Relaxed structures: P21/c Bi2O3(010) on P2/c GdTaO4(001)

2 cells of Bi2O3(010) on 3 of GdTaO4(001), with [101] along [110]; the film is strained by +4.7% and −0.2% in the plane and −2.2% along its normal. The learned potential PET-MAD placed the film on the substrate, for up to three pairs of terminations. DFT then relaxed up to 6 Å on each side of the interface, with the rest of the substrate held and the rest of the film rigid, and the same atoms of each slab alone.

The interface (40 Bi, 21 Gd, 144 O and 21 Ta atoms), relaxed in r2SCAN+rVV10:
226
Lattice="5.141 5.4617 0 -10.282 5.4617 0 0 0 51.2" pbc="T T F"
O -4.891 2.74 6.593
O 0.25 2.74 6.593
O -4.891 8.201 6.593
O -6.906 5.14 6.776
O -1.765 5.14 6.776
O 3.376 5.14 6.776
Ta -5.8 3.945 7.64
Ta -0.659 3.945 7.64
Ta -5.8 9.406 7.64
Gd -8.4 6.756 7.692
Gd -3.26 6.756 7.692
Gd 1.882 6.756 7.692
O -4.474 5.08 8.389
O 0.667 5.08 8.389
O -4.474 10.542 8.389
O -1.979 2.975 8.73
O -7.12 8.437 8.73
O -1.979 8.437 8.73
O 0.49 2.45 9.196
O -4.651 7.911 9.196
O 0.49 7.911 9.196
O -7.186 5.871 9.46
O -2.045 5.871 9.46
O 3.096 5.871 9.46
Ta -0.859 1.624 10.284
Gd -3.448 4.163 10.275
Gd 1.693 4.163 10.275
Ta -6 7.085 10.284
Ta -0.859 7.085 10.284
Gd -3.448 9.625 10.275
O 0.291 0.396 11.083
O -4.85 5.858 11.083
O 0.291 5.858 11.083
O -2.212 2.407 11.499
O -7.353 7.868 11.499
O -2.212 7.868 11.499
O -4.971 3.023 11.703
O 0.17 3.023 11.703
O -4.971 8.485 11.703
O -7.5 5.005 12.125
O -2.359 5.005 12.125
O 2.782 5.005 12.125
Ta -6.319 3.785 12.908
Ta -1.178 3.785 12.908
Gd -8.889 6.745 12.908
Gd -3.748 6.745 12.908
Gd 1.393 6.745 12.908
Ta -6.319 9.247 12.908
O -5.137 5.005 13.69
O 0.004 5.005 13.69
O -5.137 10.467 13.69
O -2.512 3.068 14.185
O 2.629 3.068 14.185
O -2.512 8.53 14.185
O -0.153 2.394 14.275
O -5.294 7.856 14.275
O -0.153 7.856 14.275
O -7.81 5.918 14.77
O -2.669 5.918 14.77
O 2.472 5.918 14.77
Ta -1.487 1.676 15.552
Gd -4.058 4.179 15.552
Gd 1.083 4.179 15.552
Ta -6.628 7.138 15.552
Ta -1.487 7.138 15.552
Gd -4.058 9.64 15.552
O -0.306 0.457 16.335
O -5.447 5.918 16.335
O -0.306 5.918 16.335
O -2.821 2.394 16.83
O -7.962 7.856 16.83
O -2.821 7.856 16.83
O -5.604 3.068 16.919
O -0.463 3.068 16.919
O -5.604 8.53 16.919
O -8.119 5.005 17.415
O -2.978 5.005 17.415
O 2.163 5.005 17.415
Gd 0.774 1.283 18.197
Ta -6.938 3.785 18.197
Ta -1.797 3.785 18.197
Ta 3.344 3.785 18.197
Gd -4.367 6.745 18.197
Gd 0.774 6.745 18.197
O -5.756 5.005 18.98
O -0.615 5.005 18.98
O 4.526 5.005 18.98
O -3.121 3.041 19.448
O 1.977 3.086 19.44
O -3.122 8.494 19.445
O -5.929 7.859 19.493
O -0.761 7.851 19.604
O -0.761 2.374 19.67
O -8.419 5.927 20.021
O -3.283 5.894 20.078
O 1.832 5.897 20.124
Ta -2.105 7.117 20.848
Ta -7.273 7.194 20.789
Gd -4.577 9.667 20.799
Ta -2.132 1.661 20.891
Gd -4.712 4.198 20.863
Gd 0.455 4.151 20.921
O -6.109 5.946 21.561
O -0.999 5.853 21.712
O 4.014 5.755 21.802
O -3.499 2.481 21.989
O 1.714 2.464 22.016
O -3.447 7.882 22.05
O -6.098 8.579 22.032
O -1.102 8.482 22.266
O -1.039 2.951 22.372
O -8.851 4.975 22.807
O -3.767 5.069 22.84
O 1.437 4.981 22.987
Ta 3.168 4.274 23.279
Ta -2.396 3.921 23.45
Gd -5.146 6.87 23.386
Gd 0.096 6.88 23.492
Gd 0.431 1.332 23.617
Ta -2.481 9.119 23.611
O -6.684 5.239 24.231
O -1.287 5.023 24.397
O 3.91 5.498 24.436
O -7.005 8.26 24.414
O -3.189 2.727 24.627
O -3.856 8.312 24.603
O -1.215 8.102 24.913
O 1.118 1.523 25.758
Bi -7.158 6.379 26.099
Bi 1.53 5.652 26.19
O -7.828 4.515 26.982
Bi -2.575 3.525 27.097
O 0.052 4.44 27.086
Bi -1.308 8.381 27.116
Bi -4.873 8.892 27.053
O -4.731 4.525 27.172
O 2.911 4.623 27.332
O 1.454 7.154 27.647
O -3.395 7.462 27.724
Bi 0.953 2.791 27.97
O -1.032 2.057 28.118
O -6.108 7.267 28.083
Bi -4.521 5.827 28.848
O -5.069 10.038 28.936
O -2.559 4.489 29.005
Bi 3.399 5.702 29.127
O 1.151 4.239 29.732
O -6.402 4.34 29.751
Bi -8.108 5.685 29.878
Bi -0.623 5.776 29.866
Bi -2.487 2.99 30.947
O 0.481 7.331 31.013
Bi -5.024 8.411 30.973
O 0.225 1.66 31.053
O -2.345 7.122 31.053
O -7.196 7.329 31.071
O -1.052 4.62 31.61
O -3.622 10.082 31.61
Bi -6.076 3.314 31.709
Bi 1.635 3.314 31.709
O -3.886 4.4 31.697
O 3.825 4.4 31.697
Bi -0.284 0.555 32.81
Bi -2.854 6.017 32.81
O -2.083 1.882 32.877
O -4.653 7.343 32.877
O -8.509 7.341 33.716
O -0.797 7.341 33.716
Bi -6.705 6.019 33.794
Bi 1.006 6.019 33.794
Bi -2.212 3.31 34.888
O -7.732 4.405 34.911
O -0.02 4.405 34.911
Bi -4.782 8.771 34.888
O -4.91 4.612 34.995
O 2.801 4.612 34.995
O -6.188 7.119 35.55
O 1.524 7.119 35.55
O -0.796 1.881 35.645
O -3.366 7.342 35.645
Bi 1.388 2.962 35.659
Bi -1.183 8.424 35.659
O -2.582 4.405 36.824
Bi -4.399 5.718 36.751
Bi 3.312 5.718 36.751
O -5.152 9.867 36.824
O -6.448 4.408 37.656
O 1.264 4.408 37.656
Bi -8.255 5.73 37.742
Bi -0.543 5.73 37.742
Bi -2.467 2.973 38.824
Bi -5.037 8.434 38.824
O 0.225 1.66 38.937
O -2.345 7.122 38.937
O -7.219 7.351 38.854
O 0.493 7.351 38.854
O -1.052 4.62 39.494
O -3.622 10.082 39.494
Bi -6.076 3.314 39.593
Bi 1.635 3.314 39.593
O -3.886 4.4 39.581
O 3.825 4.4 39.581
Bi -0.315 0.549 40.672
O -2.088 1.821 40.721
Bi -2.886 6.011 40.672
O -4.659 7.283 40.721
O 1.75 1.929 41.713
O -0.82 7.391 41.713
Bi -6.603 6.06 41.753
Bi 1.108 6.06 41.753
O -7.623 4.353 42.799
O 0.089 4.353 42.799
Bi -2.108 3.471 42.882
O -4.918 4.737 42.869
O 2.793 4.737 42.869
Bi -4.679 8.932 42.882
O -6.161 7.279 43.405
O 1.551 7.279 43.405
Bi 1.491 2.936 43.526
Bi -1.079 8.397 43.526
O -0.739 1.958 43.666
O -3.31 7.42 43.666
O -2.572 4.581 44.629
Bi -4.263 5.788 44.605
Bi 3.449 5.788 44.605
O -5.143 10.042 44.629

The strained slab of P21/c Bi2O3(010) alone (40 Bi and 60 O atoms), relaxed in r2SCAN+rVV10:
100
Lattice="5.141 5.4617 0 -10.282 5.4617 0 0 0 32" pbc="T T F"
Bi -6.816 5.939 6.689
Bi 0.895 5.939 6.688
O -8.504 7.158 6.665
O -0.793 7.158 6.664
O -7.783 4.316 7.622
O -0.071 4.317 7.622
Bi -2.308 3.338 7.751
Bi -4.878 8.8 7.751
O -4.948 4.472 7.876
O 2.763 4.473 7.877
Bi 1.293 2.8 8.404
O -6.18 7.003 8.428
O 1.531 7.002 8.428
Bi -1.278 8.262 8.404
O -0.907 1.913 8.463
O -3.477 7.375 8.462
Bi -4.484 5.68 9.53
Bi 3.227 5.68 9.531
O -2.569 4.354 9.55
O -5.14 9.816 9.551
O -6.444 4.45 10.553
O 1.267 4.45 10.553
Bi -8.217 5.72 10.604
Bi -0.506 5.72 10.604
Bi -2.458 2.95 11.695
O -7.222 7.345 11.687
O 0.49 7.345 11.687
Bi -5.029 8.411 11.695
O 0.23 1.65 11.782
O -2.341 7.112 11.782
O -1.047 4.61 12.339
O -3.618 10.072 12.339
Bi -6.072 3.304 12.438
Bi 1.64 3.304 12.438
O -3.882 4.39 12.426
O 3.83 4.39 12.426
Bi -0.279 0.545 13.539
Bi -2.85 6.007 13.539
O -2.078 1.872 13.606
O -4.649 7.333 13.606
O -8.504 7.331 14.445
O -0.793 7.331 14.445
Bi -6.7 6.009 14.523
Bi 1.011 6.009 14.523
Bi -2.207 3.3 15.617
O -7.727 4.395 15.639
O -0.016 4.395 15.639
Bi -4.778 8.761 15.617
O -4.906 4.602 15.724
O 2.806 4.602 15.724
O -6.183 7.109 16.279
O 1.529 7.109 16.279
O -0.791 1.87 16.374
Bi 1.392 2.952 16.388
O -3.362 7.332 16.374
Bi -1.178 8.414 16.388
Bi -4.395 5.708 17.48
Bi 3.317 5.708 17.48
O -2.577 4.395 17.553
O -5.148 9.856 17.553
O -6.443 4.398 18.385
O 1.268 4.398 18.385
Bi -8.25 5.72 18.471
Bi -0.539 5.72 18.471
Bi -2.462 2.963 19.553
O -7.214 7.341 19.583
O 0.497 7.341 19.583
Bi -5.033 8.424 19.553
O 0.23 1.65 19.666
O -2.341 7.112 19.666
O -1.047 4.61 20.223
O -3.618 10.072 20.223
Bi -6.072 3.304 20.322
Bi 1.64 3.304 20.322
O -3.882 4.39 20.31
O 3.83 4.39 20.31
Bi -0.311 0.539 21.401
Bi -2.881 6.001 21.401
O -2.084 1.811 21.45
O -4.654 7.273 21.45
O 1.755 1.919 22.442
O -0.816 7.381 22.442
Bi -6.599 6.05 22.482
Bi 1.113 6.05 22.482
O -7.619 4.342 23.528
O 0.093 4.342 23.528
Bi -2.104 3.461 23.611
O -4.914 4.726 23.598
O 2.798 4.726 23.598
Bi -4.674 8.922 23.611
O -6.156 7.269 24.134
O 1.555 7.269 24.134
Bi 1.496 2.925 24.255
Bi -1.075 8.387 24.255
O -0.735 1.948 24.395
O -3.305 7.41 24.395
Bi -4.258 5.778 25.334
Bi 3.453 5.778 25.334
O -2.568 4.571 25.358
O -5.138 10.032 25.358
